Relaxed point defects in Zn5Mg4Al5BeNaLi4Te20 (I-4)

Each is one defect in a periodic cell, named by the atoms that it adds and removes. Nearby atoms may have rearranged, and its site needn't be the most stable one. Unless it was free, the lattice is the bulk crystal's, which may come from another functional.

Mg in place of one Te atom (Al10Be2Li8Mg9Na2Te39Zn10, charge -4), loosely relaxed in r2SCAN:
80
Lattice="0 0 12.2809 14.0416 0 0 0 14.0416 0" pbc="T T T"
Mg 2.794 5.687 0.033
Mg 11.611 8.612 0.001
Te 6.175 2.275 1.387
Te 3.214 10.494 1.382
Te 7.677 11.832 1.448
Te 11.844 13.403 1.433
Te 2.228 0.751 1.464
Te 10.615 3.541 1.537
Te 9.127 7.755 1.461
Te 0.527 5.082 1.626
Te 5.058 6.405 1.57
Te 13.459 9 2.082
Zn 2.744 12.582 2.893
Zn 11.335 1.421 2.98
Li 1.447 2.886 2.966
Zn 5.652 4.291 3.045
Zn 8.339 9.774 2.998
Na 6.964 0.056 3.126
Li 9.874 5.7 3.121
Li 4.112 8.545 3.084
Li 12.508 11.318 3.137
Be 13.998 6.948 3.249
Te 13.404 2.037 4.515
Te 3.584 3.551 4.539
Te 2.003 7.497 4.525
Te 10.346 10.464 4.518
Te 0.716 12.078 4.482
Te 9.3 0.92 4.643
Te 7.706 4.863 4.637
Te 12.026 6.464 4.617
Te 6.314 9.139 4.635
Te 4.726 13.095 4.672
Mg 12.606 4.21 6.091
Al 2.816 5.56 6.076
Mg 9.848 12.647 6.136
Al 0.002 14.027 6.052
Mg 4.218 1.344 6.16
Al 8.465 2.855 6.194
Zn 6.999 7.004 6.173
Mg 1.13 9.752 6.178
Al 5.638 11.158 6.231
Al 11.484 8.661 6.284
Te 9.137 7.678 7.524
Te 0.816 4.84 7.63
Te 4.842 6.288 7.59
Te 3.588 10.414 7.641
Te 12.141 13.16 7.616
Te 1.97 0.727 7.672
Te 6.484 1.975 7.741
Te 10.448 3.527 7.774
Te 7.62 12.072 7.78
Mg 12.941 10.387 7.874
Na 13.924 7.574 8.594
Li 5.618 4.19 9.144
Li 2.826 12.593 9.145
Be 7.052 0.003 9.186
Li 11.272 1.241 9.197
Zn 1.335 2.787 9.219
Zn 9.804 5.756 9.175
Zn 4.226 8.359 9.195
Li 8.542 9.802 9.161
Zn 13.241 9.768 10.342
Te 8.999 0.569 10.624
Te 6.353 9.021 10.646
Te 5.033 13.521 10.552
Te 3.455 3.471 10.669
Te 7.712 5.069 10.678
Te 11.931 6.259 10.685
Te 2.178 7.784 10.694
Te 10.585 10.733 10.696
Te 13.341 2.198 10.813
Te 0.753 12.153 10.759
Al 4.192 1.433 12.139
Mg 8.462 2.84 12.166
Al 0.866 9.739 12.168
Mg 5.445 11.203 12.166
Al 9.737 12.589 12.237
Zn 0.046 0.037 12.271
Al 12.623 4.297 12.265
Al 7.075 7.078 12.266

Mg in place of one Te atom (Al10Be2Li8Mg9Na2Te39Zn10, charge +3, atomic moments summing to 0.3 μB), relaxed in r2SCAN:
80
Lattice="0 0 12.2809 14.0416 0 0 0 14.0416 0" pbc="T T T"
Mg 2.741 5.626 0.04
Zn 0.023 0.064 0.084
Al 12.644 4.212 0.062
Mg 11.287 8.288 0.12
Al 1.432 9.751 0.11
Te 2.174 0.699 1.526
Te 6.17 2.201 1.49
Te 5.017 6.284 1.544
Te 7.845 11.829 1.513
Te 11.874 13.378 1.464
Te 10.612 3.484 1.561
Te 9.017 7.602 1.599
Te 3.482 10.446 1.615
Te 0.539 5.016 1.681
Te 13.51 8.984 1.697
Zn 8.184 9.669 2.92
Li 12.521 11.195 2.893
Zn 2.888 12.639 2.868
Zn 11.289 1.405 3.03
Li 1.452 2.845 3.084
Zn 5.626 4.233 3.096
Be 0.027 7.008 3.055
Li 4.26 8.274 3.136
Li 9.829 5.528 3.185
Na 6.887 14.017 3.235
Te 12.109 6.434 4.506
Te 1.984 7.499 4.526
Te 13.382 1.954 4.57
Te 3.569 3.554 4.616
Te 10.367 10.436 4.557
Te 0.599 11.987 4.589
Te 9.277 0.881 4.676
Te 7.679 4.825 4.703
Te 6.339 9.132 4.747
Te 4.617 13.065 4.816
Mg 2.417 10.042 5.438
Al 11.013 8.276 5.959
Mg 12.694 4.173 6.136
Al 2.844 5.551 6.141
Al 0.093 0.057 6.172
Zn 6.985 6.922 6.18
Mg 12.656 10.788 6.161
Mg 9.64 12.69 6.214
Mg 4.224 1.41 6.28
Al 8.443 2.817 6.255
Al 5.653 11.158 6.323
Te 10.498 3.508 7.732
Te 0.833 4.903 7.7
Te 4.867 6.288 7.664
Te 9.178 7.619 7.657
Te 12.107 13.105 7.688
Te 1.972 0.724 7.805
Te 6.503 1.935 7.823
Te 3.637 10.418 7.832
Te 7.563 12.03 7.89
Na 13.804 7.554 8.672
Li 5.614 4.138 9.194
Li 8.43 9.778 9.168
Li 2.873 12.646 9.223
Li 11.2 1.405 9.309
Zn 1.341 2.847 9.292
Zn 9.853 5.561 9.265
Zn 4.234 8.267 9.295
Be 7.009 14.032 9.272
Zn 12.626 11.677 9.854
Te 9.014 0.485 10.647
Te 3.456 3.436 10.728
Te 7.73 4.982 10.692
Te 11.96 6.185 10.72
Te 2.044 7.84 10.717
Te 6.34 8.951 10.724
Te 5.027 13.49 10.665
Te 13.36 2.135 10.84
Te 10.567 10.517 10.785
Te 0.841 11.927 10.949
Al 4.212 1.428 12.225
Mg 8.427 2.759 12.231
Mg 5.635 11.214 12.195
Al 7.024 6.942 12.276
Al 9.822 12.607 12.256

Mg in place of one Te atom (Al10Be2Li8Mg9Na2Te39Zn10, charge -1, atomic moments summing to 0.3 μB), relaxed in r2SCAN:
80
Lattice="0 0 12.2809 14.0416 0 0 0 14.0416 0" pbc="T T T"
Mg 2.731 5.691 0.003
Mg 11.247 8.434 0.038
Zn 14.034 0.101 0.149
Al 1.507 9.863 0.179
Te 6.148 2.288 1.411
Te 7.824 11.831 1.411
Te 2.218 0.75 1.531
Te 10.581 3.487 1.512
Te 8.986 7.69 1.547
Te 11.849 13.384 1.497
Te 0.514 5.038 1.606
Te 4.983 6.371 1.552
Te 13.514 9.008 1.666
Te 3.557 10.54 1.659
Zn 11.276 1.421 3.026
Li 1.431 2.883 3.033
Zn 8.32 9.79 3.015
Li 12.56 11.203 3.037
Zn 2.798 12.667 3.035
Na 6.971 0.031 3.062
Zn 5.601 4.285 3.073
Li 9.778 5.589 3.083
Be 13.986 6.995 3.051
Li 4.202 8.401 3.208
Te 11.997 6.428 4.403
Te 13.374 2.004 4.529
Te 1.937 7.513 4.478
Te 10.379 10.417 4.494
Te 0.694 12.031 4.51
Te 3.546 3.573 4.602
Te 9.26 0.894 4.667
Te 7.654 4.861 4.672
Te 6.34 9.163 4.702
Te 4.773 13.172 4.746
Mg 12.623 4.245 6.04
Al 2.759 5.586 6.095
Al 11.288 8.407 6.102
Mg 1.5 9.798 6.082
Mg 9.823 12.624 6.135
Al 14.016 14.023 6.08
Al 8.443 2.846 6.214
Zn 6.973 6.989 6.188
Al 5.652 11.196 6.25
Mg 4.208 1.397 6.26
Mg 12.832 10.3 7.213
Te 4.789 6.339 7.617
Te 9.128 7.654 7.562
Te 12.143 13.08 7.646
Te 1.916 0.72 7.718
Te 10.473 3.538 7.727
Te 0.763 4.925 7.672
Te 3.627 10.493 7.748
Te 6.495 1.987 7.797
Te 7.613 12.053 7.809
Na 13.749 7.654 8.643
Li 5.577 4.205 9.148
Be 7.047 0.001 9.201
Li 11.259 1.256 9.153
Zn 1.292 2.818 9.218
Zn 9.785 5.676 9.18
Zn 4.205 8.379 9.237
Li 8.567 9.815 9.197
Li 2.795 12.648 9.238
Zn 13.381 10.435 9.696
Te 9.031 0.522 10.601
Te 5.025 13.549 10.587
Te 3.409 3.478 10.671
Te 7.684 5.041 10.67
Te 11.897 6.229 10.697
Te 2.071 7.927 10.74
Te 6.341 9.002 10.658
Te 10.723 10.645 10.719
Te 13.323 2.144 10.819
Te 0.891 12.026 11.105
Mg 8.422 2.79 12.147
Mg 5.598 11.26 12.142
Al 4.176 1.463 12.173
Al 9.848 12.588 12.195
Al 12.598 4.245 12.278
Al 7 7.023 12.259

Mg in place of one Te atom (Al10Be2Li8Mg9Na2Te39Zn10, charge -3, atomic moments summing to 0.4 μB), relaxed in r2SCAN:
80
Lattice="0 0 12.2809 14.0416 0 0 0 14.0416 0" pbc="T T T"
Zn 0.039 0.057 0.043
Mg 2.79 5.666 0.056
Te 6.169 2.272 1.405
Te 3.291 10.494 1.424
Te 7.75 11.836 1.418
Te 11.837 13.399 1.432
Te 2.22 0.733 1.504
Te 10.608 3.536 1.535
Te 9.109 7.738 1.464
Te 0.518 5.08 1.644
Te 5.049 6.4 1.578
Te 13.469 8.997 1.878
Zn 2.724 12.565 2.94
Zn 11.303 1.419 2.984
Li 1.442 2.881 2.989
Zn 8.363 9.778 2.99
Na 6.968 0.033 3.113
Zn 5.649 4.292 3.054
Li 9.877 5.693 3.118
Li 4.122 8.513 3.117
Li 12.528 11.272 3.071
Be 13.989 6.998 3.196
Te 13.385 2.02 4.505
Te 3.574 3.577 4.548
Te 1.961 7.555 4.547
Te 10.368 10.462 4.507
Te 0.69 12.02 4.518
Te 9.281 0.916 4.641
Te 7.707 4.868 4.634
Te 12.023 6.516 4.587
Te 6.331 9.154 4.631
Te 4.721 13.105 4.674
Mg 12.615 4.238 6.049
Al 2.79 5.586 6.072
Zn 6.973 6.995 6.147
Mg 9.847 12.651 6.125
Al 14.025 14.017 6.051
Mg 4.208 1.36 6.164
Al 8.459 2.856 6.191
Al 5.651 11.173 6.216
Al 11.356 8.632 6.297
Mg 1.245 9.791 6.303
Te 9.087 7.664 7.548
Te 0.806 4.838 7.629
Te 4.831 6.295 7.587
Te 12.126 13.169 7.628
Te 1.955 0.715 7.667
Te 6.478 1.983 7.737
Te 10.458 3.539 7.74
Te 3.652 10.44 7.708
Mg 12.885 10.378 7.832
Te 7.616 12.079 7.767
Na 13.91 7.545 8.638
Li 5.598 4.186 9.148
Be 7.041 0.013 9.175
Li 11.276 1.275 9.184
Zn 1.333 2.778 9.216
Zn 9.784 5.716 9.17
Zn 4.265 8.341 9.215
Li 8.507 9.815 9.15
Li 2.826 12.619 9.17
Zn 13.315 9.81 10.359
Te 9.002 0.583 10.594
Te 10.608 10.726 10.645
Te 5.033 13.533 10.564
Te 3.439 3.461 10.684
Te 7.694 5.056 10.675
Te 11.92 6.215 10.669
Te 2.196 7.78 10.702
Te 6.365 9.021 10.665
Te 13.347 2.185 10.825
Te 0.775 12.143 10.828
Al 4.185 1.43 12.164
Mg 8.448 2.833 12.169
Mg 11.484 8.548 12.214
Al 1.07 9.782 12.165
Mg 5.496 11.228 12.162
Al 9.77 12.613 12.179
Al 12.624 4.277 12.279
Al 7.061 7.06 12.266

Zn in place of one Te atom (Al10Be2Li8Mg8Na2Te39Zn11, charge +2), relaxed in r2SCAN:
80
Lattice="0 0 12.2809 14.0416 0 0 0 14.0416 0" pbc="T T T"
Al 12.64 4.21 0.046
Mg 2.736 5.639 0.025
Zn 0.022 0.065 0.071
Mg 11.288 8.295 0.125
Al 1.44 9.754 0.103
Te 2.17 0.666 1.526
Te 6.167 2.243 1.463
Te 5.002 6.322 1.544
Te 7.857 11.796 1.463
Te 11.881 13.371 1.459
Te 10.612 3.486 1.554
Te 9.009 7.622 1.593
Te 3.469 10.494 1.587
Te 0.535 5.01 1.666
Te 13.516 8.99 1.694
Zn 11.291 1.402 3.026
Zn 8.281 9.706 3
Li 12.532 11.198 2.961
Zn 2.757 12.588 3
Li 1.452 2.828 3.058
Zn 5.625 4.267 3.092
Be 0.011 6.997 3.057
Li 4.251 8.366 3.131
Na 6.949 14.03 3.136
Li 9.852 5.563 3.181
Te 12.11 6.48 4.514
Te 2.003 7.472 4.488
Te 10.384 10.467 4.507
Te 13.381 1.963 4.572
Te 3.57 3.551 4.607
Te 0.577 11.962 4.597
Te 9.282 0.883 4.684
Te 7.692 4.844 4.693
Te 6.344 9.14 4.727
Te 4.678 13.109 4.749
Mg 1.951 9.88 5.754
Al 11.195 8.439 5.993
Al 0.089 0.022 6.137
Mg 12.706 4.212 6.121
Al 2.856 5.55 6.136
Al 8.453 2.832 6.245
Zn 7.057 6.974 6.172
Mg 9.645 12.631 6.158
Mg 4.241 1.393 6.258
Al 5.609 11.174 6.261
Zn 12.638 10.436 6.666
Te 4.892 6.314 7.639
Te 9.267 7.671 7.617
Te 12.119 13.019 7.613
Te 10.506 3.529 7.728
Te 0.839 4.95 7.71
Te 1.962 0.738 7.776
Te 6.508 1.958 7.818
Te 3.613 10.445 7.821
Te 7.534 12.031 7.848
Na 13.741 7.653 8.63
Li 8.423 9.784 9.145
Li 5.612 4.163 9.191
Zn 9.866 5.614 9.241
Li 2.86 12.669 9.223
Be 7.015 14.033 9.242
Li 11.217 1.369 9.25
Zn 1.334 2.86 9.268
Zn 4.223 8.285 9.275
Zn 12.634 11.643 9.792
Te 9.028 0.489 10.618
Te 5.031 13.508 10.648
Te 3.448 3.436 10.723
Te 7.741 5.012 10.676
Te 11.974 6.196 10.716
Te 2.028 7.843 10.69
Te 6.33 8.961 10.705
Te 13.353 2.136 10.816
Te 10.571 10.512 10.764
Te 0.828 11.921 10.931
Al 4.197 1.424 12.23
Mg 8.432 2.773 12.198
Mg 5.616 11.226 12.181
Al 9.834 12.608 12.236
Al 7.021 6.965 12.274

Zn in place of one Te atom (Al10Be2Li8Mg8Na2Te39Zn11, charge +4), relaxed in r2SCAN:
80
Lattice="0 0 12.2809 14.0416 0 0 0 14.0416 0" pbc="T T T"
Al 7.038 6.919 0.005
Zn 0.036 0.06 0.085
Al 12.651 4.206 0.077
Mg 2.772 5.609 0.085
Mg 11.298 8.29 0.112
Al 1.462 9.763 0.107
Te 2.19 0.737 1.503
Te 6.183 2.141 1.519
Te 7.825 11.884 1.534
Te 11.881 13.367 1.469
Te 10.619 3.459 1.561
Te 5.049 6.277 1.573
Te 9.038 7.596 1.612
Te 3.531 10.418 1.603
Te 0.543 5.015 1.699
Te 13.529 8.984 1.678
Zn 3.063 12.689 2.695
Zn 8.047 9.658 2.793
Li 12.524 11.16 2.847
Zn 11.293 1.39 3.031
Be 0.077 7.035 3.027
Li 1.464 2.853 3.098
Zn 5.662 4.205 3.079
Li 9.852 5.485 3.172
Li 4.266 8.247 3.172
Na 6.801 13.987 3.352
Te 12.14 6.422 4.528
Te 1.973 7.537 4.548
Te 13.377 1.983 4.565
Te 3.587 3.566 4.6
Te 0.628 12.072 4.566
Te 9.267 0.857 4.659
Te 7.697 4.811 4.696
Te 10.374 10.42 4.668
Te 6.368 9.12 4.755
Te 4.49 13.006 4.88
Mg 2.437 10.115 5.431
Al 10.616 8.041 5.726
Zn 12.486 11.451 5.719
Al 2.835 5.553 6.123
Al 0.147 0.138 6.183
Al 8.441 2.794 6.245
Mg 12.681 4.145 6.176
Zn 6.919 6.862 6.179
Mg 4.212 1.44 6.284
Al 5.651 11.124 6.342
Mg 9.598 12.764 6.319
Te 10.483 3.481 7.737
Te 0.841 4.879 7.687
Te 4.839 6.264 7.675
Te 9.099 7.559 7.694
Te 12.141 13.135 7.695
Te 2.003 0.74 7.845
Te 6.505 1.915 7.81
Te 3.649 10.381 7.847
Te 7.536 12.014 7.922
Na 13.914 7.472 8.799
Li 5.629 4.119 9.174
Li 8.451 9.784 9.164
Li 2.889 12.622 9.202
Zn 1.364 2.861 9.316
Zn 9.842 5.49 9.307
Zn 4.273 8.257 9.313
Be 6.993 14.028 9.283
Li 11.186 1.459 9.376
Zn 12.635 11.668 9.876
Te 9.009 0.473 10.646
Te 3.486 3.459 10.729
Te 7.716 4.941 10.718
Te 11.945 6.169 10.73
Te 6.391 8.931 10.727
Te 5.018 13.492 10.663
Te 2.111 7.829 10.769
Te 10.564 10.522 10.795
Te 13.382 2.14 10.853
Te 0.861 11.933 10.947
Al 4.234 1.446 12.21
Mg 5.665 11.21 12.162
Mg 8.421 2.722 12.258
Al 9.819 12.613 12.266

Zn in place of one Te atom (Al10Be2Li8Mg8Na2Te39Zn11, charge -2), relaxed in r2SCAN:
80
Lattice="0 0 12.2809 14.0416 0 0 0 14.0416 0" pbc="T T T"
Al 12.594 4.207 0.015
Mg 2.733 5.673 0.03
Zn 0.002 0.047 0.09
Mg 11.236 8.415 0.087
Al 1.47 9.872 0.144
Te 6.151 2.297 1.396
Te 2.224 0.765 1.463
Te 7.751 11.863 1.487
Te 11.849 13.391 1.503
Te 10.584 3.476 1.557
Te 0.509 5.011 1.623
Te 4.987 6.367 1.567
Te 8.961 7.668 1.576
Te 3.535 10.581 1.601
Te 13.522 8.987 1.671
Zn 8.313 9.783 3.041
Li 12.597 11.207 3.046
Zn 2.835 12.724 2.999
Na 7.032 0.119 3.128
Zn 11.303 1.407 3.067
Li 1.428 2.847 3.051
Zn 5.611 4.282 3.089
Li 9.838 5.606 3.149
Be 14.009 6.985 3.084
Li 4.203 8.449 3.167
Te 1.981 7.526 4.444
Te 0.763 12.074 4.422
Te 12.033 6.507 4.485
Te 10.392 10.428 4.453
Te 13.381 1.99 4.59
Te 3.554 3.564 4.614
Te 7.671 4.836 4.684
Te 6.331 9.154 4.711
Te 4.81 13.184 4.731
Te 9.328 0.851 4.752
Mg 12.611 4.271 6.048
Al 2.751 5.609 6.074
Mg 1.312 9.818 6.099
Al 14.031 13.941 6.088
Al 8.468 2.83 6.235
Zn 6.976 6.983 6.21
Al 11.358 8.586 6.199
Mg 9.904 12.541 6.19
Mg 4.211 1.381 6.265
Al 5.651 11.199 6.257
Zn 13.122 9.863 7.315
Te 4.776 6.341 7.614
Te 9.136 7.649 7.551
Te 1.928 0.706 7.721
Te 0.763 4.936 7.667
Te 3.596 10.499 7.692
Te 12.243 12.848 7.656
Te 6.502 1.982 7.802
Te 10.487 3.515 7.759
Te 7.627 12.05 7.813
Na 13.818 7.634 8.819
Li 11.308 1.104 9.083
Li 5.583 4.212 9.133
Zn 1.289 2.817 9.192
Zn 9.785 5.681 9.171
Zn 4.206 8.422 9.197
Li 8.542 9.786 9.173
Li 2.758 12.608 9.241
Be 7.058 14.035 9.204
Zn 13.016 10.49 9.594
Te 9.038 0.522 10.617
Te 3.412 3.495 10.647
Te 5.02 13.544 10.565
Te 7.686 5.035 10.67
Te 11.875 6.204 10.741
Te 6.343 8.996 10.656
Te 13.322 2.129 10.801
Te 2.127 7.915 10.773
Te 10.573 10.628 10.828
Te 0.743 11.95 11.002
Al 4.187 1.478 12.136
Mg 5.603 11.262 12.124
Mg 8.444 2.798 12.154
Al 6.995 7.013 12.261
Al 9.785 12.609 12.28

Zn in place of one Te atom (Al10Be2Li8Mg8Na2Te39Zn11, charge +3, atomic moments summing to 0.4 μB), relaxed in r2SCAN:
80
Lattice="0 0 12.2809 14.0416 0 0 0 14.0416 0" pbc="T T T"
Zn 0.015 0.07 0.08
Al 12.642 4.221 0.063
Mg 2.741 5.613 0.058
Mg 11.29 8.285 0.136
Al 1.431 9.744 0.099
Te 2.167 0.694 1.531
Te 6.193 2.18 1.49
Te 5.035 6.268 1.539
Te 7.811 11.872 1.525
Te 11.87 13.392 1.471
Te 10.618 3.504 1.577
Te 9.012 7.6 1.603
Te 3.491 10.428 1.589
Te 0.536 5.006 1.698
Te 13.52 8.986 1.702
Zn 2.883 12.607 2.828
Zn 8.138 9.675 2.874
Li 12.513 11.199 2.898
Zn 11.286 1.414 3.036
Li 1.443 2.831 3.113
Zn 5.662 4.221 3.091
Be 0.045 7.015 3.064
Li 4.275 8.27 3.123
Li 9.865 5.56 3.218
Na 6.807 14.014 3.311
Te 12.145 6.506 4.544
Te 2.028 7.484 4.513
Te 10.3 10.507 4.469
Te 13.372 1.924 4.598
Te 3.594 3.545 4.608
Te 9.251 0.899 4.658
Te 7.699 4.846 4.707
Te 6.337 9.142 4.744
Te 0.53 11.893 4.664
Te 4.517 13.035 4.854
Mg 2.362 9.999 5.527
Al 11.064 8.431 5.916
Zn 12.543 10.735 6.048
Mg 12.707 4.187 6.132
Al 2.882 5.545 6.137
Al 0.066 0.007 6.194
Zn 7.031 6.959 6.179
Mg 9.623 12.706 6.185
Mg 4.195 1.412 6.301
Al 8.446 2.83 6.252
Al 5.639 11.15 6.332
Te 9.255 7.678 7.63
Te 12.1 12.939 7.639
Te 10.506 3.518 7.726
Te 0.861 4.905 7.689
Te 4.907 6.293 7.663
Te 1.939 0.72 7.821
Te 6.501 1.935 7.813
Te 3.65 10.406 7.869
Te 7.562 12.039 7.876
Na 13.844 7.568 8.653
Li 5.623 4.133 9.2
Zn 9.882 5.597 9.242
Li 8.438 9.79 9.163
Li 2.865 12.646 9.226
Li 11.211 1.374 9.262
Zn 1.336 2.855 9.301
Zn 4.254 8.253 9.31
Be 7.015 14.039 9.266
Zn 12.607 11.639 9.877
Te 9.027 0.493 10.637
Te 3.459 3.429 10.737
Te 7.758 4.987 10.671
Te 11.983 6.202 10.715
Te 2.057 7.823 10.722
Te 6.362 8.946 10.727
Te 5.029 13.496 10.656
Te 13.347 2.141 10.836
Te 10.54 10.518 10.828
Te 0.828 11.925 10.951
Al 4.22 1.423 12.234
Mg 8.445 2.766 12.227
Mg 5.634 11.215 12.174
Al 7.037 6.929 12.267
Al 9.808 12.626 12.274

Zn in place of one Te atom (Al10Be2Li8Mg8Na2Te39Zn11, charge -1, atomic moments summing to 0.4 μB), loosely relaxed in r2SCAN:
80
Lattice="0 0 12.2809 14.0416 0 0 0 14.0416 0" pbc="T T T"
Al 12.607 4.21 0.025
Mg 2.742 5.646 0.042
Zn 0.002 0.064 0.108
Mg 11.243 8.402 0.097
Al 1.496 9.846 0.165
Te 6.162 2.283 1.419
Te 7.808 11.835 1.398
Te 2.211 0.728 1.509
Te 10.582 3.472 1.54
Te 11.862 13.384 1.489
Te 0.515 5.014 1.643
Te 4.988 6.363 1.567
Te 8.964 7.663 1.567
Te 3.544 10.551 1.634
Te 13.53 8.986 1.676
Zn 8.277 9.778 2.998
Li 12.584 11.206 3.014
Zn 2.798 12.665 3.041
Na 7.019 0.042 3.093
Zn 11.29 1.406 3.055
Li 1.427 2.843 3.061
Zn 5.615 4.284 3.092
Li 9.814 5.584 3.122
Be 14.012 6.99 3.083
Li 4.174 8.411 3.201
Te 10.356 10.461 4.409
Te 12.021 6.482 4.453
Te 1.93 7.554 4.528
Te 0.697 12.04 4.489
Te 13.367 1.994 4.585
Te 3.549 3.584 4.613
Te 9.298 0.86 4.722
Te 7.676 4.85 4.689
Te 6.317 9.16 4.699
Te 4.78 13.178 4.734
Al 11.292 8.56 6.027
Mg 12.638 4.27 6.069
Al 2.775 5.61 6.105
Al 14.01 13.976 6.108
Al 8.46 2.833 6.231
Zn 7.019 7.012 6.185
Mg 1.305 9.833 6.154
Al 5.607 11.19 6.247
Mg 9.84 12.565 6.177
Mg 4.204 1.395 6.262
Zn 12.89 9.844 7.349
Te 9.194 7.683 7.544
Te 4.827 6.341 7.613
Te 1.916 0.713 7.726
Te 10.491 3.527 7.741
Te 0.785 4.944 7.694
Te 3.569 10.476 7.73
Te 12.178 12.929 7.658
Te 6.498 1.977 7.801
Te 7.582 12.031 7.809
Na 13.846 7.635 8.878
Li 11.294 1.176 9.104
Li 5.585 4.198 9.15
Zn 1.296 2.816 9.219
Zn 9.813 5.68 9.163
Zn 4.227 8.386 9.212
Li 8.562 9.806 9.176
Li 2.803 12.64 9.235
Be 7.049 14.03 9.2
Zn 13.162 10.732 9.513
Te 9.046 0.505 10.591
Te 6.358 8.993 10.648
Te 5.026 13.545 10.585
Te 3.419 3.466 10.675
Te 7.703 5.039 10.654
Te 11.887 6.207 10.747
Te 13.327 2.131 10.813
Te 2.147 7.9 10.79
Te 10.697 10.598 10.755
Te 0.837 11.968 11.033
Mg 8.437 2.783 12.139
Mg 5.593 11.249 12.121
Al 4.187 1.455 12.18
Al 9.854 12.586 12.206
Al 6.995 7.005 12.254

Be in place of one Te atom (Al10Be3Li8Mg8Na2Te39Zn10, charge +2), relaxed in r2SCAN:
80
Lattice="0 0 12.2809 14.0416 0 0 0 14.0416 0" pbc="T T T"
Al 12.634 4.216 0.048
Mg 2.73 5.617 0.042
Al 7.043 6.953 0
Zn 0 0.057 0.07
Mg 11.298 8.272 0.132
Al 1.424 9.722 0.097
Te 2.144 0.659 1.543
Te 6.175 2.2 1.478
Te 5.022 6.283 1.535
Te 7.828 11.845 1.511
Te 11.864 13.388 1.469
Te 10.608 3.498 1.566
Te 9.021 7.62 1.613
Te 3.472 10.43 1.59
Te 0.534 4.983 1.682
Te 13.525 8.962 1.707
Li 12.484 11.178 2.906
Zn 2.78 12.557 2.903
Zn 11.265 1.411 3.042
Zn 8.278 9.719 2.966
Li 1.427 2.811 3.113
Zn 5.643 4.237 3.1
Be 0.008 6.964 3.09
Li 4.306 8.301 3.146
Li 9.886 5.578 3.222
Na 6.816 13.999 3.255
Te 12.113 6.522 4.535
Te 2.044 7.441 4.485
Te 10.405 10.502 4.541
Te 13.351 1.928 4.613
Te 3.579 3.533 4.618
Te 9.229 0.898 4.666
Te 7.696 4.851 4.698
Te 6.386 9.149 4.746
Te 0.465 11.839 4.701
Te 4.527 13.05 4.827
Mg 2.136 9.879 5.673
Mg 12.706 4.251 6.104
Al 11.502 8.586 6.147
Be 12.525 10.773 6.059
Mg 9.605 12.66 6.14
Al 2.889 5.541 6.154
Zn 7.148 6.99 6.206
Al 0.048 14.029 6.179
Mg 4.2 1.395 6.297
Al 8.446 2.844 6.251
Al 5.622 11.149 6.303
Te 12.115 12.798 7.549
Te 4.939 6.303 7.642
Te 9.365 7.722 7.587
Te 10.505 3.545 7.717
Te 0.853 4.948 7.709
Te 1.922 0.717 7.807
Te 6.493 1.952 7.821
Te 3.638 10.406 7.858
Te 7.537 12.04 7.863
Na 13.781 7.708 8.562
Li 8.439 9.763 9.136
Li 11.196 1.392 9.234
Li 5.621 4.157 9.222
Zn 9.881 5.669 9.209
Li 2.846 12.641 9.231
Zn 1.313 2.863 9.278
Zn 4.25 8.241 9.3
Be 7.004 14.038 9.256
Zn 12.602 11.587 9.823
Te 9.024 0.489 10.621
Te 3.437 3.413 10.735
Te 7.775 5.018 10.673
Te 12.004 6.201 10.7
Te 2.034 7.816 10.692
Te 6.346 8.955 10.726
Te 5.019 13.492 10.66
Te 13.335 2.126 10.819
Te 10.532 10.507 10.822
Te 0.804 11.902 10.942
Al 4.194 1.408 12.245
Mg 8.436 2.776 12.206
Mg 5.628 11.216 12.194
Al 9.807 12.618 12.263

Be in place of one Te atom (Al10Be3Li8Mg8Na2Te39Zn10, charge +4), loosely relaxed in r2SCAN:
80
Lattice="0 0 12.2809 14.0416 0 0 0 14.0416 0" pbc="T T T"
Al 4.362 1.446 0.046
Zn 13.994 13.911 0.014
Al 12.697 4.192 0.105
Mg 2.85 5.609 0.122
Mg 11.372 8.396 0.065
Al 1.479 9.81 0.093
Te 2.189 0.687 1.403
Te 9.109 7.641 1.533
Te 7.886 11.848 1.473
Te 11.934 13.295 1.542
Te 6.325 2.168 1.552
Te 10.686 3.465 1.602
Te 5.135 6.3 1.55
Te 3.52 10.53 1.585
Te 0.61 4.99 1.676
Te 13.601 8.979 1.685
Zn 8.513 9.77 2.893
Zn 2.708 12.64 2.853
Zn 11.337 1.37 3.014
Li 1.53 2.816 3.033
Zn 5.788 4.254 3.075
Li 9.926 5.588 3.143
Be 0.069 6.97 3.052
Li 4.255 8.332 3.065
Li 12.7 11.118 3.059
Na 6.951 13.934 3.292
Te 13.439 1.98 4.495
Te 3.707 3.526 4.528
Te 12.134 6.481 4.475
Te 2.066 7.457 4.457
Te 10.501 10.391 4.529
Te 6.516 8.959 4.56
Te 9.306 0.878 4.668
Te 7.805 4.81 4.696
Te 0.831 12.069 4.724
Te 4.61 13.029 4.842
Al 5.084 10.644 5.729
Mg 10.463 12.773 5.829
Mg 12.676 4.209 6.003
Al 2.932 5.521 6.039
Al 11.245 8.385 6.059
Mg 1.29 9.558 6.066
Al 0.001 0.123 6.183
Zn 7.119 6.863 6.205
Mg 4.315 1.551 6.344
Al 8.618 2.849 6.257
Be 2.719 12.517 6.421
Te 0.978 4.559 7.503
Te 4.902 6.357 7.595
Te 9.227 7.666 7.597
Te 13.134 9.242 7.646
Te 2.118 0.505 7.701
Te 10.592 3.601 7.748
Te 3.47 10.492 7.685
Te 6.641 1.92 7.798
Te 12.165 13.418 7.827
Na 0.073 6.863 9.027
Li 5.691 4.197 9.105
Zn 9.868 5.664 9.242
Li 11.287 1.506 9.258
Li 8.607 9.679 9.254
Zn 12.744 11.275 9.283
Zn 4.321 8.171 9.403
Zn 1.406 2.972 9.486
Be 7.007 0.529 9.703
Li 2.303 0.061 10.477
Te 5.069 13.541 10.64
Te 9.153 0.56 10.682
Te 7.749 5.021 10.665
Te 6.4 9.046 10.675
Te 10.651 10.62 10.733
Te 3.613 3.426 10.752
Te 11.926 6.136 10.815
Te 2.2 7.821 10.82
Te 0.783 11.831 10.805
Te 13.422 2.095 10.861
Mg 8.531 2.856 12.247
Al 7.104 7.008 12.248
Mg 5.659 11.257 12.204
Al 9.9 12.597 12.271
